Relaxed surfaces of AsAlGeO6 (Pc)

Miller indices refer to the conventional cell with roughly a = 6.4 Å, b = 5.3 Å, c = 14.1 Å, beta = 137.6°. A slab's termination, or an adsorbate's site, needn't be the most stable one. Unless it was free, the lattice is the bulk crystal's, which may come from another functional.

A (011) slab (12 Al, 12 As, 12 Ge and 72 O atoms), relaxed in r2SCAN+rVV10 with the first 46 atoms held:
108
Lattice="6.3669 0 0 2.2065 10.8701 0 0 0 28.1457" pbc="T T F"
As 4.064 0.248 11.213
As 1.998 5.574 11.309
O 6.518 5.944 11.299
O 5.65 3.498 11.574
O 1.811 3.817 11.729
O 1.038 1.462 11.799
O 3.58 1.818 11.957
As 3.102 10.553 12.131
O 4.936 10.247 12.17
As 5.167 5.093 12.275
O 6.649 8.242 12.463
O 7.621 10.74 12.451
Al 4.863 8.379 12.808
O 3.048 8.853 12.756
Al 6.912 2.91 12.952
O 2.142 6.232 12.996
O 4.683 6.555 13.214
O 3.913 4.256 13.322
O 6.423 4.639 13.554
Al 1.648 7.976 13.615
Al 3.76 2.437 13.721
O 5.546 2.072 13.786
O 0.927 0.13 14.008
O 1.945 2.644 14.15
O 3.636 0.657 14.338
Ge 5.449 0.362 14.424
Ge 3.413 5.712 14.386
O 5.016 9.002 14.563
O 6.753 7.117 14.843
O 7.527 9.401 14.766
O 2.914 7.417 15.032
Ge 4.516 10.674 15.236
O 2.03 4.841 15.312
Ge 6.552 5.316 15.288
O 3.832 2.882 15.643
O 4.739 5.399 15.584
As 6.27 8.555 15.827
As 1.998 3.011 15.923
O 6.518 3.381 15.913
O 5.65 0.935 16.188
O 1.811 1.254 16.343
O 3.245 9.77 16.413
O 5.786 10.125 16.572
As 3.102 7.99 16.746
O 4.936 7.684 16.784
As 5.167 2.531 16.889
O 6.024 6.336 6.833
O 2.617 1.883 7.199
O 1.188 4.007 7.227
As 1.048 2.324 7.704
O 4.889 9.081 7.744
O 5.643 2.339 7.82
As 5.328 7.493 7.822
O 6.724 10.833 7.758
Al 2.82 0.25 8.038
O 0.966 0.454 8.076
Al 6.918 5.307 8.226
O 2.274 8.839 8.475
O 3.917 6.765 8.578
Al 8.086 10.522 8.842
O 6.543 7.177 9.019
O 5.498 4.621 9.058
Al 3.778 5.019 9.253
O 0.996 2.705 9.501
O 1.969 5.244 9.481
O 3.624 3.218 9.637
Ge 5.439 2.829 9.664
Ge 3.252 8.312 9.79
O 2.843 0.707 9.916
O 5.34 1.065 10.152
O 6.721 9.669 10.213
O 2.937 10.024 10.479
Ge 2.336 2.342 10.657
Ge 6.57 7.916 10.695
O 2.032 7.374 10.77
O 4.714 7.993 10.844
O 3.833 5.465 11.038
O 6.683 5.693 17.135
O 7.613 8.19 17.08
O 3.037 6.316 17.348
Al 4.856 5.788 17.41
Al 0.53 0.369 17.502
O 2.139 3.613 17.54
O 4.764 3.991 17.831
O 3.952 1.747 18.039
O 6.435 2.044 18.167
Al 1.763 5.269 18.234
Al 3.759 -0.001 18.505
O 1.883 0.093 18.647
O 7.775 10.415 18.556
O 3.113 8.418 18.657
Ge 7.633 8.657 18.878
O 4.989 6.539 19.108
O 5.869 9.04 19.052
Ge 3.542 3.249 19.216
O 2.982 4.873 19.505
O 6.843 4.596 19.645
O 7.577 7.001 19.657
Ge 6.555 2.666 19.88
Ge 4.492 8.297 19.921
O 2.047 2.425 20.003
As 6.147 6.129 20.339
As 1.875 0.415 20.374
O 3.559 0.383 20.434
O 4.896 2.979 20.389
O 0.349 1.049 20.868
O 3.711 9.586 20.887
O 5.329 7.433 21.31

A (010) slab (12 Al, 12 As, 12 Ge and 72 O atoms), relaxed in r2SCAN+rVV10 with the first 54 atoms held:
108
Lattice="6.3669 0 0 2.2065 9.5027 0 0 0 28.6542" pbc="T T F"
Al 8.015 7.136 10.748
Ge 2.309 0.779 10.855
As 5.167 3.965 10.976
O 5.65 2.23 11.138
O 1.811 2.584 11.119
O 2.142 5.311 11.054
O 4.683 5.699 11.087
O 5.016 8.493 11.078
O 7.527 8.941 11.062
O 6.753 6.981 12.238
O 1.038 0.559 12.323
O 3.58 0.947 12.289
O 3.913 3.741 12.298
O 6.423 4.189 12.314
O 2.914 7.335 12.258
As 6.27 8.716 12.4
Ge 3.413 5.53 12.521
Al 6.912 2.385 12.628
Al 3.76 2.345 13.53
Ge 6.552 5.623 13.502
As 3.102 8.668 13.478
O 4.739 5.839 13.721
O 4.936 8.419 13.66
O 7.621 8.986 13.666
O 5.546 2.057 13.764
O 1.945 2.734 13.805
O 2.03 5.219 13.754
O 3.048 7.485 14.85
O 0.927 0.468 14.901
O 3.636 1.088 14.934
O 6.649 6.809 14.89
O 3.832 3.668 14.994
O 6.518 4.235 14.988
Al 4.863 7.096 15.125
Ge 5.449 0.872 15.152
As 1.998 3.917 15.176
Al 8.015 7.136 16.026
Ge 2.309 0.779 16.133
As 5.167 3.965 16.254
O 2.142 5.311 16.332
O 7.527 8.941 16.34
O 5.65 2.23 16.416
O 1.811 2.584 16.397
O 4.683 5.699 16.365
O 5.016 8.493 16.356
O 6.753 6.981 17.516
O 2.914 7.335 17.536
O 1.038 0.559 17.601
O 3.58 0.947 17.567
O 3.913 3.741 17.576
O 6.423 4.189 17.593
As 6.27 8.716 17.679
Ge 3.413 5.53 17.799
Al 6.912 2.385 17.907
O 3.972 0.16 6.175
O 6.638 6.849 6.817
O 3.672 3.931 6.895
O 3.067 7.257 6.918
O 6.617 4.041 7.035
O 1.037 0.577 7.085
As 6.351 8.474 7.241
Al 0.574 2.355 7.532
Ge 3.399 5.551 7.455
Ge 6.572 5.478 8.091
As 3.143 8.671 8.113
Al 3.78 2.658 8.216
O 5.428 2.007 8.362
O 4.984 8.42 8.379
O 7.658 8.879 8.386
O 4.808 5.797 8.462
O 1.985 2.715 8.579
O 2.028 5.254 8.589
O 0.89 0.505 9.649
O 3.618 1.105 9.603
O 6.675 6.757 9.571
O 3.1 7.501 9.555
O 3.835 3.709 9.739
O 6.507 4.171 9.725
Al 4.915 7.086 9.845
Ge 5.412 0.861 9.861
As 1.963 3.924 9.947
As 3.066 8.675 18.708
Al 3.812 2.335 18.809
Ge 6.516 5.612 18.793
O 4.938 8.46 18.916
O 7.61 8.922 18.929
O 1.994 5.257 19.005
O 5.572 2.006 19.084
O 1.997 2.75 19.099
O 4.721 5.856 19.051
O 0.925 0.503 20.066
O 3.089 7.467 20.075
O 3.704 1.046 20.193
O 3.881 3.669 20.275
O 6.555 4.128 20.268
O 6.532 6.758 20.293
Al 4.884 7.41 20.439
As 2.04 3.92 20.542
Ge 5.469 0.727 20.564
Al 1.677 7.106 21.122
Ge 2.296 0.8 21.2
As 5.248 3.723 21.413
O 2.14 5.329 21.57
O 7.721 8.793 21.619
O 1.964 2.506 21.736
O 5.535 2.098 21.837
O 4.775 8.683 21.76
O 5.075 4.911 22.48

A (110) slab (24 Al, 24 As, 24 Ge and 144 O atoms), relaxed in r2SCAN+rVV10 with the first 72 atoms held:
216
Lattice="8.2702 0 0 0.1655 11.638 0 0 0 32.9353" pbc="T T F"
O 0.369 2.657 13.612
O 4.035 3.292 13.629
O 5.935 6.53 13.645
O 1.388 7.169 13.596
O 3.182 10.449 13.715
O 6.898 11.04 13.751
Al 0.185 4.465 14.216
Ge 5.571 2.544 14.312
As 2.93 6.312 14.256
Ge 5.692 8.275 14.276
Al 0.2 10.176 14.299
O 0.939 0.169 14.411
As 2.748 0.477 14.362
O 4.596 0.762 14.427
O 6.532 4.141 14.406
O 2.013 4.757 14.408
O 3.777 7.911 14.41
O 7.479 8.571 14.392
O 6.831 1.423 15.198
O 2.305 2.022 15.181
O 4.226 5.352 15.183
O 7.879 5.978 15.201
O 1.426 9.179 15.212
O 5.141 9.815 15.224
Ge 0.411 1.715 15.323
Al 3.235 3.648 15.302
As 6.057 5.663 15.258
Ge 0.465 7.63 15.349
As 6.064 11.376 15.324
Al 3.202 9.448 15.398
O 4.76 2.86 15.919
O 0.196 3.49 15.94
O 2.046 6.732 15.919
O 5.755 7.307 15.937
O 7.592 10.578 16.022
O 3.027 11.241 15.988
O 5.271 0.311 16.93
O 0.667 0.946 16.947
O 6.289 4.823 16.914
O 2.567 4.184 16.962
O 8.084 8.103 17.033
O 3.529 8.694 17.069
Al 5.086 2.119 17.534
Ge 2.202 0.198 17.63
As 7.831 3.966 17.574
Ge 2.324 5.929 17.594
Al 5.102 7.83 17.617
O 3.164 1.795 17.724
O 6.915 2.411 17.726
O 0.409 5.566 17.728
O 4.11 6.226 17.71
O 6.006 9.461 17.729
As 7.815 9.77 17.68
O 1.393 10.055 17.745
O 0.857 3.006 18.501
O 4.51 3.633 18.519
O 6.327 6.833 18.529
O 1.772 7.469 18.542
O 3.628 10.715 18.516
O 7.372 11.314 18.499
Al 8.137 1.302 18.62
As 2.688 3.317 18.576
As 2.695 9.03 18.642
Ge 5.478 11.007 18.641
Ge 5.367 5.284 18.667
Al 8.104 7.102 18.716
O 1.391 0.514 19.237
O 6.948 4.386 19.237
O 5.098 1.144 19.258
O 2.387 4.961 19.255
O 4.223 8.232 19.339
O 7.928 8.895 19.306
O 2.732 7.864 6.899
O 8.077 0.115 7.015
O 1.472 3.603 7.009
O 4.383 11.325 7.018
O 7.042 7.491 7.077
O 5.205 4.066 7.15
O 5.821 1.666 7.608
O 2.104 0.982 7.731
O 7.689 4.892 7.664
O 5.067 8.914 7.709
O 0.553 9.417 7.691
Ge 4.044 1.284 7.821
Al 6.707 3.344 7.81
O 3.086 5.434 7.789
Ge 4.076 7.326 7.815
Al 6.993 9.076 7.814
As 1.278 5.041 7.856
As 1.304 11.068 7.864
O 0.861 6.664 8.381
O 8.005 2.275 8.467
O 3.434 2.839 8.548
O 5.292 6.164 8.5
Ge 7.165 6.464 8.523
Al 1.796 8.29 8.477
O 2.69 10.06 8.475
As 4.554 10.398 8.549
O 6.394 10.695 8.506
Ge 7.075 0.705 8.572
As 4.36 4.45 8.607
Al 1.519 2.51 8.669
O 4.098 0.36 9.385
O 5.899 3.632 9.435
O 1.335 4.251 9.423
O 3.244 7.607 9.367
O 6.963 8.22 9.425
O 0.521 11.439 9.402
O 7.433 5.684 10.226
O 6.42 1.171 10.331
O 3.756 5 10.265
O 1.058 8.879 10.307
O 4.777 9.549 10.258
O 1.833 1.757 10.409
Al 3.56 6.802 10.937
Al 3.392 0.895 11.035
As 6.124 2.811 11.043
Ge 0.644 4.9 11.014
As 6.295 8.676 10.985
Ge 0.795 10.595 11.034
O 4.308 2.51 11.09
O 7.968 3.113 11.103
O 1.632 6.476 11.074
O 5.376 7.11 11.103
O 7.153 10.273 11.127
O 2.58 10.92 11.077
O 0.079 0.534 11.927
O 1.928 3.774 11.893
O 5.68 4.366 11.864
O 7.599 7.699 11.897
As 1.156 8 11.913
O 2.981 8.322 11.906
O 4.8 11.532 11.914
As 0.997 2.096 11.993
Ge 3.787 4.058 11.992
Al 6.595 6.003 11.951
Ge 3.835 9.978 12.019
Al 6.413 0.162 12.068
O 8.106 5.212 12.596
O 3.564 5.828 12.619
O 5.411 9.086 12.607
O 0.865 9.639 12.638
O 2.522 1.293 12.705
O 6.232 1.942 12.659
O 2.919 2.474 20.234
O 7.461 1.846 20.276
O 4.711 5.765 20.348
O 2.069 9.613 20.257
O 5.746 10.232 20.268
O 0.178 6.338 20.375
As 4.46 1.615 20.898
Ge 7.221 3.584 20.927
Al 1.873 11.411 20.86
O 3.541 0.059 21.03
O 5.306 3.212 21.017
O 0.738 3.875 21.006
Al 1.739 5.483 20.956
O 2.638 7.12 21.037
As 4.449 7.429 21.026
O 6.296 7.706 21.04
Ge 7.27 9.475 20.975
O 8.221 11.083 21.037
O 5.751 0.66 21.819
O 1.133 1.283 21.828
O 6.673 5.117 21.848
O 0.266 8.363 21.824
O 4.004 8.98 21.832
As 7.578 0.984 21.865
Ge 2.002 2.928 21.944
O 2.959 4.485 21.855
As 7.622 6.66 21.927
Ge 2.105 8.673 21.942
Al 4.952 10.586 21.898
Al 4.735 4.777 21.965
O 3.572 2.021 22.572
O 7.259 2.599 22.61
O 6.448 9.783 22.61
O 1.871 10.431 22.627
O 0.819 5.853 22.699
O 4.538 6.555 22.656
O 7.806 0.135 23.481
O 6.953 7.249 23.463
O 2.357 7.857 23.531
O 4.259 11.16 23.525
O 1.281 3.395 23.584
O 5.073 3.952 23.568
Ge 3.829 1.235 24.296
Al 6.793 9.011 24.29
As 1.253 10.884 24.309
O 1.939 0.88 24.389
O 5.635 1.513 24.449
Al 6.574 3.139 24.394
Ge 3.852 7.156 24.398
O 0.345 9.3 24.424
O 7.459 4.77 24.503
As 1.049 4.999 24.472
O 2.943 5.314 24.465
O 4.838 8.776 24.466
Ge 7.002 0.484 25.103
As 4.276 4.276 25.067
Ge 6.944 6.421 25.097
Al 1.565 8.149 25.132
As 4.342 10.345 25.063
Al 1.313 2.458 25.158
O 3.255 2.74 25.191
O 5.111 6.025 25.179
O 0.617 6.554 25.226
O 2.538 9.934 25.183
O 7.792 2.128 25.331
O 6.203 10.545 25.263
O 6.866 7.962 25.849
O 0.382 11.361 25.805
O 3.941 0.166 25.931
O 1.211 4.075 25.923
O 2.999 7.526 25.909
O 5.522 3.682 26.02

A (21-3) slab (24 Al, 24 As, 24 Ge and 144 O atoms), relaxed in r2SCAN+rVV10 with the first 78 atoms held:
216
Lattice="11.0918 0 0 4.802 10.6024 0 0 0 29.9134" pbc="T T F"
O 8.892 3.965 12
O 14.202 7.491 12
O 3.587 0.491 12.091
O 6.234 0.249 12.4
O 5.751 7.256 12.391
O 11.558 3.844 12.503
O 8.512 1.421 12.763
O 2.637 5.029 12.768
O 7.936 8.571 12.779
O 5.337 4.611 12.937
O 11.074 1.065 12.961
O 10.627 8.196 12.969
As 9.631 0.03 13.279
Al 6.667 1.829 13.338
Ge 3.765 3.641 13.34
Ge 6.24 9.005 13.307
As 11.929 5.397 13.358
Al 9.028 7.268 13.388
O 2.438 2.331 13.495
O 7.708 5.884 13.492
O 13.121 9.402 13.456
O 4.844 2.091 13.7
O 10.169 5.681 13.709
O 4.421 9.185 13.682
Ge 8.848 4.335 13.84
As 5.936 6.068 13.842
Al 14.213 7.809 13.779
Ge 11.316 9.71 13.815
As 3.508 0.896 13.904
Al 11.716 2.574 13.875
O 7.308 3.343 14.225
O 12.602 6.861 14.197
O 6.842 10.5 14.247
O 9.947 2.997 14.382
O 4.259 6.472 14.398
O 9.412 10.081 14.429
O 6.888 0.654 14.716
O 6.381 7.73 14.716
O 12.167 4.256 14.807
O 9.529 0.418 15.107
O 3.723 4.014 15.115
O 9.046 7.609 15.218
O 11.714 1.733 15.494
O 6 5.187 15.478
O 11.217 8.794 15.483
O 3.313 1.359 15.684
O 8.562 4.831 15.676
O 13.917 8.376 15.653
Ge 10.018 2.168 16.022
As 7.12 3.795 15.994
Al 1.715 0.43 16.104
Al 4.156 5.594 16.054
Ge 12.345 7.406 16.055
As 9.417 9.162 16.073
O 5.807 2.565 16.171
O 11.018 6.096 16.211
O 5.197 9.649 16.207
O 8.199 2.348 16.397
O 13.424 5.856 16.416
O 7.658 9.446 16.425
Al 6.9 0.971 16.494
Ge 4.002 2.873 16.531
As 12.088 4.662 16.619
Al 9.205 6.339 16.591
Ge 6.336 8.1 16.556
As 14.516 9.833 16.557
O 5.289 0.024 16.912
O 4.797 7.109 16.941
O 10.621 3.663 16.963
O 2.099 3.244 17.144
O 7.435 6.762 17.097
O 12.839 10.237 17.114
O 10.159 0.893 17.431
O 4.376 4.419 17.431
O 9.656 8.021 17.522
O 7.018 4.183 17.822
O 12.303 7.779 17.831
O 1.733 0.772 17.934
O 4.948 3.448 6.855
O 15.529 10.249 7.026
O 10.276 6.956 7.074
O 1.873 1.038 7.223
O 9.786 4.05 7.35
O 7.311 4.417 7.315
O 12.492 8.086 7.348
O 4.564 0.699 7.438
O 4.006 7.618 7.422
O 7.187 1.8 7.772
Ge 11.372 1.203 7.891
As 8.384 3.233 7.868
Al 5.616 4.726 7.905
O 12.275 5.34 7.879
O 6.472 8.874 7.892
Al 7.874 10.516 7.931
O 9.51 1.629 7.977
Ge 5.241 2.177 8.003
Ge 13.576 6.788 7.97
As 10.842 8.281 8.013
O 3.515 5.145 8.082
O 8.897 8.804 8.07
Al 10.375 5.513 8.216
As 4.609 9.049 8.248
Al 8.206 0.351 8.473
Ge 7.621 7.542 8.52
As 2.236 3.995 8.602
O 11.358 9.908 8.629
O 11.869 2.958 8.69
O 6.085 6.387 8.691
O 8.679 6.112 8.91
O 3.315 2.605 8.999
O 14.053 9.538 8.988
O 5.655 3.595 9.276
O 0.341 0.142 9.368
O 10.923 7.266 9.461
O 8.272 3.456 9.693
O 13.529 7.058 9.728
O 2.97 0.078 9.777
O 10.43 4.778 9.965
O 4.731 8.209 10.001
O 5.137 1.26 10.072
O 7.818 0.876 10.203
O 13.079 4.471 10.273
O 7.279 7.921 10.267
As 5.82 6.844 10.527
As 3.396 1.636 10.606
Ge 8.768 5.254 10.557
Al 13.988 8.684 10.622
Ge 11.014 10.506 10.616
O 10.201 2.104 10.747
Al 11.492 3.478 10.664
O 4.522 5.597 10.686
O 9.733 9.149 10.745
O 6.924 5.414 10.923
O 1.591 1.936 10.978
Al 5.631 3.987 11.019
O 12.141 8.959 10.963
Ge 0.292 0.568 11.129
As 8.446 2.318 11.147
Ge 2.74 5.953 11.143
As 10.826 7.739 11.206
Al 7.931 9.445 11.179
O 4.013 3.111 11.481
O 9.358 6.723 11.532
O 14.622 10.184 11.517
O 6.777 2.706 11.701
O 11.922 6.313 11.732
O 6.169 9.827 11.681
O 3.895 1.954 18.176
O 9.198 5.499 18.193
O 14.583 8.961 18.176
O 6.61 1.541 18.371
O 11.896 5.12 18.394
O 6.045 8.601 18.384
As 2.109 2.32 18.743
Ge 7.508 5.904 18.728
As 4.592 7.559 18.691
Al 12.737 9.339 18.74
Ge 5.033 0.579 18.771
Al 10.286 4.229 18.839
O 8.991 2.796 18.943
O 3.294 6.314 18.884
O 8.517 9.844 18.97
O 5.703 6.124 19.137
O 11.464 2.636 19.182
Al 4.437 4.743 19.224
O 10.924 9.651 19.18
Ge 10.155 1.291 19.289
As 7.187 2.997 19.301
Ge 12.557 6.631 19.267
Al 6.672 10.075 19.327
As 9.619 8.412 19.356
O 8.613 0.236 19.635
O 2.818 3.752 19.614
O 8.115 7.406 19.686
O 5.535 3.404 19.877
O 10.657 7.051 19.86
O 4.937 10.567 19.908
O 7.658 4.641 20.145
O 12.96 8.199 20.134
O 2.343 1.231 20.205
O 4.485 8.015 20.42
O 4.943 1.04 20.501
O 10.274 4.617 20.615
O 7.271 2.058 20.921
O 12.528 5.692 20.882
O 6.704 9.269 20.962
O 9.807 1.777 21.203
O 4.096 5.32 21.169
As 8.373 0.64 21.322
Ge 2.527 4.324 21.34
O 9.325 8.917 21.272
Al 7.707 7.831 21.42
Al 5.509 2.609 21.725
As 10.67 6.102 21.748
Ge 5.069 9.849 21.665
O 11.932 10.077 21.801
O 12.311 3.076 21.888
O 6.373 6.579 21.864
As 4.599 7.023 21.89
Al 12.891 8.372 21.906
Ge 9.805 10.577 21.932
As 2.279 1.535 21.966
O 3.555 2.89 22.044
Al 10.353 3.465 22.027
O 8.793 6.387 22.048
O 14.266 9.968 22.014
Ge 7.6 4.785 22.051
O 11.364 7.529 22.397
O 0.828 0.735 22.531
O 6.114 4.053 22.53
O 14.099 7.142 22.546
O 3.277 0.287 22.579
O 8.739 3.653 22.694
O 5.113 8.474 22.817
O 5.661 1.254 22.912
O 10.994 4.949 22.942
